Relaxed structures: Si0.09375Ge0.90625/Si0.5625Ge0.375Sn0.0625 on Si0.75Ge0.25(001)

Each layer is strained to the substrate's lattice, and an alloy is one quasirandom cell.

Bulk Si0.5625Ge0.375Sn0.0625, strained in its (001) plane (12 Ge, 18 Si and 2 Sn atoms), relaxed in r2SCAN+rVV10:
32
Lattice="7.7584 0 0 0 7.7584 0 0 0 11.2869" pbc="T T T"
Si 3.889 0.044 0.697
Si 7.747 0.003 0.696
Sn 3.898 3.833 0.702
Ge 7.736 3.881 0.703
Si 1.944 0.026 2.027
Si 5.813 0.025 2.079
Si 1.856 3.856 2.16
Si 5.9 3.857 2.217
Si 5.751 5.846 3.421
Ge 2.008 5.854 3.419
Ge 1.891 1.903 3.533
Si 5.86 1.913 3.534
Ge 3.907 1.912 4.928
Ge 3.91 5.85 4.918
Si 7.726 1.893 4.958
Sn 7.734 5.859 4.955
Si 3.919 0.002 6.361
Si 7.72 0.117 6.428
Ge 0.013 3.761 6.423
Ge 3.87 3.88 6.369
Ge 1.938 0.024 7.716
Si 5.825 0.021 7.773
Si 1.948 3.855 7.793
Ge 5.812 3.86 7.851
Ge 1.94 1.934 9.203
Si 5.824 1.884 9.2
Ge 1.893 5.822 9.154
Si 5.861 5.874 9.159
Si 3.91 1.818 10.509
Ge 3.906 5.934 10.518
Si 7.731 1.911 10.596
Si 7.728 5.851 10.594

A superlattice of the two layers (59 Ge, 33 Si and 4 Sn atoms), relaxed in r2SCAN:
96
Lattice="7.7584 0 0 0 7.7584 0 0 0 34.1242" pbc="T T T"
Ge 3.863 0.008 0.706
Ge 7.744 3.76 0.741
Ge 3.892 3.874 0.665
Si 0.017 0.128 0.848
Si 1.949 0.031 2.141
Ge 1.957 3.858 2.125
Ge 5.811 0.055 2.178
Ge 5.799 3.83 2.169
Ge 1.936 5.847 3.522
Ge 1.976 1.921 3.576
Si 5.791 1.944 3.611
Ge 5.823 5.819 3.558
Ge 3.902 1.941 5.031
Ge 7.743 1.94 4.973
Ge 0.008 5.823 4.991
Ge 3.872 5.824 4.985
Ge 0 0.006 6.432
Ge 0.003 3.877 6.427
Ge 3.879 3.893 6.446
Ge 3.882 7.75 6.449
Ge 1.938 0 7.88
Ge 1.936 3.88 7.878
Ge 5.825 3.885 7.882
Ge 5.823 7.755 7.882
Ge 1.94 1.942 9.318
Ge 5.821 1.938 9.322
Ge 1.938 5.817 9.322
Ge 5.824 5.822 9.328
Ge 0.006 1.923 10.767
Ge 3.877 1.939 10.762
Ge 0.002 5.834 10.769
Ge 3.88 5.821 10.767
Ge 3.859 0.003 12.216
Ge 3.883 3.877 12.209
Ge 7.756 3.88 12.2
Si 0.025 7.755 12.155
Ge 5.883 0.02 13.575
Ge 1.934 3.886 13.643
Si 1.883 7.753 13.559
Ge 5.825 3.858 13.661
Ge 1.892 1.88 15.001
Si 5.857 1.904 15.014
Ge 1.911 5.881 15.03
Ge 5.84 5.852 15.046
Ge 3.905 1.804 16.328
Ge 3.875 5.942 16.437
Ge 7.726 1.909 16.498
Ge 7.755 5.852 16.53
Si 3.891 0.045 17.894
Si 7.743 0.01 17.942
Sn 3.88 3.826 17.871
Ge 7.754 3.872 17.951
Si 1.954 0.036 19.236
Si 5.801 0.026 19.292
Si 1.875 3.842 19.383
Si 5.88 3.85 19.405
Si 5.741 5.837 20.618
Ge 2.018 5.855 20.617
Si 5.851 1.916 20.739
Ge 1.9 1.897 20.754
Ge 3.911 1.91 22.143
Ge 3.911 5.849 22.123
Sn 7.733 5.856 22.142
Si 7.722 1.892 22.157
Si 7.717 0.112 23.622
Ge 0.013 3.761 23.618
Ge 3.87 3.881 23.573
Si 3.921 7.757 23.565
Ge 1.937 0.022 24.913
Si 5.824 0.018 24.97
Si 1.946 3.855 24.989
Ge 5.813 3.861 25.047
Ge 1.894 5.819 26.349
Ge 1.94 1.937 26.397
Si 5.821 1.883 26.391
Si 5.858 5.873 26.352
Si 3.911 1.823 27.705
Ge 3.908 5.928 27.714
Si 7.728 1.909 27.78
Si 7.725 5.851 27.778
Si 3.887 0.043 29.17
Si 7.748 0.001 29.16
Sn 3.906 3.833 29.198
Ge 7.727 3.88 29.165
Si 1.939 0.022 30.492
Si 5.817 0.025 30.537
Si 1.838 3.857 30.62
Si 5.919 3.857 30.709
Ge 1.989 5.85 31.882
Si 5.768 5.862 31.894
Ge 1.875 1.905 31.983
Si 5.875 1.894 32.007
Ge 3.896 1.927 33.349
Si 7.737 1.87 33.444
Ge 3.906 5.833 33.352
Sn 7.736 5.891 33.454
